Relaxed surfaces of W3Mo (Fm-3m)

Miller indices refer to the conventional cell with roughly a = 6.4 Å. A slab's termination, or an adsorbate's site, needn't be the most stable one. Unless it was free, the lattice is the bulk crystal's, which may come from another functional.

A (110) slab (4 Mo and 12 W atoms), relaxed in r2SCAN:
16
Lattice="4.4751 0 0 0 6.3288 0 0 0 21.4527" pbc="T T F"
W 0 0 7.446
Mo 0 3.164 7.419
W 2.238 1.571 7.453
W 2.238 4.758 7.453
Mo 2.238 0 9.611
W 0 1.58 9.596
W 2.238 3.164 9.601
W 0 4.749 9.596
Mo 0 3.164 11.842
W 0 0 11.852
W 2.238 1.585 11.857
W 2.238 4.744 11.857
Mo 2.238 0 14.034
W 0 1.593 14
W 2.238 3.164 14.006
W 0 4.736 14

A (110) slab with N added as an adsorbate (8 Mo, 1 N and 24 W atoms), relaxed in r2SCAN with the first 16 atoms held:
33
Lattice="4.4751 6.3288 0 -4.4751 6.3288 0 0 0 21.4527" pbc="T T F"
W 0 0 6.196
Mo 0 3.164 6.169
W -2.238 4.758 6.203
W 2.238 4.758 6.203
W 0 6.329 6.196
W -2.238 7.9 6.203
W 2.238 7.9 6.203
Mo 0 9.493 6.169
W 0 1.58 8.346
W 0 4.749 8.346
W 0 7.909 8.346
W 0 11.078 8.346
W -2.238 3.164 8.351
W 2.238 3.164 8.351
Mo -2.238 6.329 8.361
Mo 2.238 6.329 8.361
W 0 0 10.613
Mo 0 3.138 10.565
W -2.229 4.744 10.62
W 2.229 4.744 10.62
W 0 6.329 10.588
W -2.229 7.914 10.62
W 2.229 7.914 10.62
Mo 0 9.519 10.565
W 0 1.574 12.745
W -2.238 3.164 12.743
W 2.238 3.164 12.743
W 0 11.084 12.745
W 0 4.735 12.79
Mo -2.253 6.329 12.831
Mo 2.253 6.329 12.831
W 0 7.923 12.79
N 0 6.329 13.897

A (110) slab with O added as an adsorbate (8 Mo, 1 O and 24 W atoms), relaxed in r2SCAN with the first 16 atoms held:
33
Lattice="4.4751 6.3288 0 -4.4751 6.3288 0 0 0 21.4527" pbc="T T F"
W 0 0 6.196
Mo 0 3.164 6.169
W -2.238 4.758 6.203
W 2.238 4.758 6.203
W 0 6.329 6.196
W -2.238 7.9 6.203
W 2.238 7.9 6.203
Mo 0 9.493 6.169
W 0 1.58 8.346
W 0 4.749 8.346
W 0 7.909 8.346
W 0 11.078 8.346
W -2.238 3.164 8.351
W 2.238 3.164 8.351
Mo -2.238 6.329 8.361
Mo 2.238 6.329 8.361
W 0 0 10.594
Mo 0.008 3.16 10.576
W -2.227 4.745 10.614
W 2.234 4.739 10.614
W 0.001 6.329 10.614
W -2.227 7.913 10.614
W 2.234 7.918 10.614
Mo 0.008 9.498 10.576
W 0.028 1.606 12.746
W 2.231 3.179 12.74
W 2.231 9.479 12.74
W 0.028 11.052 12.746
W 0.003 4.748 12.814
Mo -2.282 6.329 12.803
Mo 2.354 6.329 12.767
W 0.003 7.909 12.814
O -0.501 6.329 13.974

A (110) slab with O added as an adsorbate (8 Mo, 1 O and 24 W atoms), relaxed in r2SCAN with the first 16 atoms held:
33
Lattice="4.4751 6.3288 0 -4.4751 6.3288 0 0 0 21.4527" pbc="T T F"
W 0 0 6.196
Mo 0 3.164 6.169
W -2.238 4.758 6.203
W 2.238 4.758 6.203
W 0 6.329 6.196
W -2.238 7.9 6.203
W 2.238 7.9 6.203
Mo 0 9.493 6.169
W 0 1.58 8.346
W 0 4.749 8.346
W 0 7.909 8.346
W 0 11.078 8.346
W -2.238 3.164 8.351
W 2.238 3.164 8.351
Mo -2.238 6.329 8.361
Mo 2.238 6.329 8.361
W 0 0 10.608
Mo 0 3.15 10.572
W -2.229 4.745 10.617
W 2.229 4.745 10.617
W 0 6.329 10.601
W -2.229 7.913 10.617
W 2.229 7.913 10.617
Mo 0 9.508 10.572
W 0 1.588 12.742
W -2.238 3.164 12.741
W 2.238 3.164 12.741
W 0 11.07 12.742
W 0 4.716 12.793
Mo -2.264 6.329 12.814
Mo 2.264 6.329 12.814
W 0 7.942 12.793
O 0 6.329 13.969

A (110) slab with O added as an adsorbate (8 Mo, 1 O and 24 W atoms), relaxed in r2SCAN with the first 16 atoms held:
33
Lattice="4.4751 6.3288 0 -4.4751 6.3288 0 0 0 21.4527" pbc="T T F"
W 0 0 6.196
Mo 0 3.164 6.169
W -2.238 4.758 6.203
W 2.238 4.758 6.203
W 0 6.329 6.196
W -2.238 7.9 6.203
W 2.238 7.9 6.203
Mo 0 9.493 6.169
W 0 1.58 8.346
W 0 4.749 8.346
W 0 7.909 8.346
W 0 11.078 8.346
W -2.238 3.164 8.351
W 2.238 3.164 8.351
Mo -2.238 6.329 8.361
Mo 2.238 6.329 8.361
Mo -0.001 3.157 10.602
W -2.234 4.745 10.617
W 2.237 4.742 10.594
W -4.467 6.33 10.613
W 0 6.334 10.604
W -2.228 7.915 10.59
W 2.25 7.907 10.59
Mo 0.011 9.495 10.605
W -0.015 1.619 12.732
W 0.117 4.744 12.724
W -0.015 7.899 12.725
W -2.225 3.193 12.825
Mo -2.217 6.326 12.841
Mo 2.272 6.358 12.78
W -2.212 9.477 12.757
W -0.058 11.072 12.777
O -2.904 4.711 13.982

A (110) slab (8 Mo and 24 W atoms), relaxed in HSE06+D4 with the first 16 atoms held:
32
Lattice="4.4751 6.3288 0 -4.4751 6.3288 0 0 0 21.4527" pbc="T T F"
W 0 0 6.196
Mo 0 3.164 6.169
W -2.238 4.758 6.203
W 2.238 4.758 6.203
W 0 6.329 6.196
W -2.238 7.9 6.203
W 2.238 7.9 6.203
Mo 0 9.493 6.169
W 0 1.58 8.346
W 0 4.749 8.346
W 0 7.909 8.346
W 0 11.078 8.346
W -2.238 3.164 8.351
W 2.238 3.164 8.351
Mo -2.238 6.329 8.361
Mo 2.238 6.329 8.361
W 0 0 10.571
Mo 0 3.164 10.567
W -2.238 4.744 10.575
W 2.238 4.744 10.575
W 0 6.329 10.571
W -2.238 7.913 10.575
W 2.238 7.913 10.575
Mo 0 9.493 10.567
W 0 1.594 12.679
W -2.238 3.164 12.72
W 2.238 3.164 12.72
W 0 4.735 12.679
Mo -2.238 6.329 12.742
Mo 2.238 6.329 12.742
W 0 7.923 12.679
W 0 11.064 12.679

A (110) slab with N added as an adsorbate (8 Mo, 1 N and 24 W atoms), relaxed in HSE06+D4 with the first 16 atoms held:
33
Lattice="4.4751 6.3288 0 -4.4751 6.3288 0 0 0 21.4527" pbc="T T F"
W 0 0 6.196
Mo 0 3.164 6.169
W -2.238 4.758 6.203
W 2.238 4.758 6.203
W 0 6.329 6.196
W -2.238 7.9 6.203
W 2.238 7.9 6.203
Mo 0 9.493 6.169
W 0 1.58 8.346
W 0 4.749 8.346
W 0 7.909 8.346
W 0 11.078 8.346
W -2.238 3.164 8.351
W 2.238 3.164 8.351
Mo -2.238 6.329 8.361
Mo 2.238 6.329 8.361
Mo 0 3.193 10.541
Mo 0 9.464 10.541
W 0 0 10.553
W -2.251 4.743 10.587
W 2.251 4.743 10.587
W 0 6.329 10.58
W -2.251 7.915 10.587
W 2.251 7.914 10.587
W -0.001 1.583 12.728
W -2.238 3.164 12.698
W 2.238 3.164 12.698
W 0 4.75 12.667
W 0 7.907 12.667
W -0.001 11.075 12.728
Mo -2.236 6.329 12.781
Mo 2.236 6.329 12.781
N 4.471 6.329 13.83

A (110) slab with O added as an adsorbate (8 Mo, 1 O and 24 W atoms), relaxed in HSE06+D4 with the first 16 atoms held:
33
Lattice="4.4751 6.3288 0 -4.4751 6.3288 0 0 0 21.4527" pbc="T T F"
W 0 0 6.196
Mo 0 3.164 6.169
W -2.238 4.758 6.203
W 2.238 4.758 6.203
W 0 6.329 6.196
W -2.238 7.9 6.203
W 2.238 7.9 6.203
Mo 0 9.493 6.169
W 0 1.58 8.346
W 0 4.749 8.346
W 0 7.909 8.346
W 0 11.078 8.346
W -2.238 3.164 8.351
W 2.238 3.164 8.351
Mo -2.238 6.329 8.361
Mo 2.238 6.329 8.361
Mo 0.002 3.158 10.549
Mo 0.002 9.5 10.549
W 0 0 10.565
W -2.228 4.745 10.583
W 2.23 4.742 10.589
W -0.001 6.329 10.578
W -2.228 7.912 10.583
W 2.23 7.915 10.589
W 0.015 1.591 12.677
W 2.227 3.172 12.7
W -0.005 4.737 12.744
W -0.005 7.92 12.744
W 2.227 9.486 12.7
W 0.015 11.067 12.677
Mo -2.256 6.329 12.759
Mo 2.344 6.329 12.755
O -0.405 6.329 13.895
